Relaxed structures from a DFT study of N on O's site in amorphous In-Ga-Zn oxide (In:Ga:Zn = 2:3:1)

They can include metastable forms and reference structures, such as a clean host or a free molecule. Learned potentials proposed many of the starting structures, and made any amorphous part.

A periodic cell (Ga36In24NO101Zn12, charge -1), relaxed in HSE06:
174
Lattice="13.1329 0 0 0 13.1329 0 0 0 13.1329" pbc="T T T"
In 2.428 3.428 0.001
O 3.865 1.984 0.328
O 9.587 3.705 0.285
Ga 5.048 9.226 0.311
Ga 9.973 1.866 0.441
O 12.483 9.031 0.418
In 7.513 7.156 0.54
Ga 3.992 12.277 0.523
O 0.485 0.037 0.644
In 7.464 3.658 0.56
O 10.277 11.521 0.644
Ga 7.09 0.012 0.847
Ga 12.818 1.633 0.844
O 11.773 5.351 0.803
Zn 3.05 6.957 0.808
O 3.639 5.092 0.984
In 8.267 10.299 1.016
O 8.232 1.474 1.177
In 12.648 7.224 1.201
O 4.867 10.899 1.305
O 0.751 3.024 1.364
O 6.599 8.879 1.353
O 1.993 10.616 1.409
O 11.177 0.979 1.635
O 9.278 6.668 1.578
Ga 10.052 4.952 1.687
O 3.853 8.416 1.802
O 5.855 3.201 1.892
Ga 4.401 1.612 2.042
O 3.354 13.126 2.035
O 7.477 11.835 2.1
Ga 11.057 12.243 2.148
O 0.937 6.177 2.249
O 6.181 6.329 2.151
In 1.334 12.381 2.432
O 5.946 0.65 2.458
O 8.373 4.213 2.523
Zn 13.069 4.444 2.491
Ga 2.886 9.696 2.716
O 9.327 9.812 2.747
O 12.533 11.278 2.747
In 4.59 4.707 2.796
Zn 5.466 8.003 2.91
Zn 9.853 8.007 2.98
In 7.252 2.23 3.193
O 3.551 2.749 3.225
O 11.146 4.79 3.243
O 11.858 8.038 3.202
In 5.613 11.703 3.176
O 1.429 8.795 3.513
In 7.585 5.816 3.639
O 9.901 12.408 3.604
O 0.901 0.853 3.726
Ga 1.714 6.938 3.73
Ga 12.828 9.668 3.763
Ga 1.884 2.36 3.892
O 3.398 6.222 3.891
O 4.147 10.265 3.893
O 0.974 3.885 4.08
Ga 8.81 10.886 4.132
O 8.893 2.088 4.341
O 5.838 4.922 4.438
Zn 11.921 6.493 4.428
O 8.8 7.273 4.405
O 6.977 10.678 4.534
O 1.86 11.672 4.455
Ga 10.091 0.786 4.625
O 5.722 7.906 4.826
O 11.447 2.089 4.888
In 10.198 3.788 4.899
O 4.728 12.608 4.909
O 6.132 2.381 5.023
O 0.627 6.429 5.117
Ga 3.457 11.329 5.385
Ga 1.38 0.04 5.495
O 8.343 4.706 5.47
O 12.58 10.085 5.487
In 4.627 6.232 5.61
Ga 5.981 9.539 5.618
In 4.557 1.318 5.672
O 2.473 1.689 5.669
Ga 1.073 4.747 5.682
O 9.656 10.571 5.747
O 11.08 5.589 5.88
Ga 6.754 3.839 5.999
Zn 9.293 6.406 6.053
O 10.389 0.142 6.323
In 11.515 11.54 6.345
O 4.371 10.07 6.463
O 13.053 0.276 6.585
O 2.682 4.489 6.559
Ga 11.572 1.696 6.702
Zn 8.84 9.254 6.725
O 0.111 3.612 6.861
O 2.55 12.267 6.898
O 5.725 5.052 6.959
O 3.517 7.154 7.089
O 10.431 3.339 7.161
O 6.972 9.368 7.18
Zn 1.875 2.737 7.318
O 7.461 2.63 7.434
O 9.404 7.659 7.457
Ga 3.633 8.88 7.608
O 4.765 1.263 7.729
In 11.926 4.949 7.741
O 0.533 6.285 8.012
O 1.88 9.254 8.021
Zn 1.448 11.121 8.065
Ga 8.949 3.396 8.233
In 2.611 5.664 8.313
O 12.589 11.488 8.334
O 11.626 1.376 8.481
Ga 6.247 1.862 8.645
O 8.312 5.081 8.597
Ga 13.031 0.213 8.653
Ga 0.804 7.958 8.719
O 1.438 1.41 8.771
In 6.262 5.473 8.878
Ga 6.582 8.979 8.925
In 3.423 0.253 8.987
Ga 9.016 6.746 8.988
O 10.828 5.925 9.142
O 4.734 8.877 9.107
O 2.446 3.77 9.323
O 7.174 7.298 9.384
O 5.871 3.488 9.464
O 4.325 5.745 9.646
O 12.495 8.678 9.571
O 4.706 11.89 9.792
O 2.03 12.011 9.775
O 7.044 0.656 9.864
O 9.29 2.678 9.907
O 1.979 7.068 10.017
O 7.539 10.124 10.044
Ga 4.155 3.681 10.104
Zn 12.194 10.642 10.066
Ga 1.127 2.736 10.164
O 12.55 3.511 10.198
Ga 11.454 7.294 10.178
O 4.167 1.723 10.44
O 9.716 7.855 10.37
O 12.549 0.23 10.518
In 11.203 1.853 10.47
In 3.923 7.827 10.711
Ga 8.075 1.737 10.926
Ga 3.469 10.988 10.857
Ga 8.955 9.388 11.008
In 6.366 11.736 11.001
O 10.358 10.643 11.064
O 2.557 9.436 11.173
Ga 1.121 6.496 11.536
O 12.403 6.464 11.482
In 1.04 12.933 11.732
O 9.591 1.002 11.848
O 1.488 1.956 11.759
O 5.076 10.21 11.838
O 0.001 10.982 11.764
O 4.265 4.037 11.887
O 1.251 4.751 12.04
Zn 9.65 12.22 12.001
Ga 5.041 1.761 12.055
O 6.818 2.419 12.084
In 12.292 4.387 12.162
O 2.88 12.092 12.258
O 7.796 11.926 12.523
O 11.724 2.388 12.626
N 4.656 7.378 12.571
O 6.853 5.408 12.726
Ga 4.987 5.523 12.717
O 8.546 8.841 12.7
O 5.528 0.044 12.806
In 1.263 9.672 12.807
Zn 11.524 10.429 12.811
O 1.458 7.524 13.009
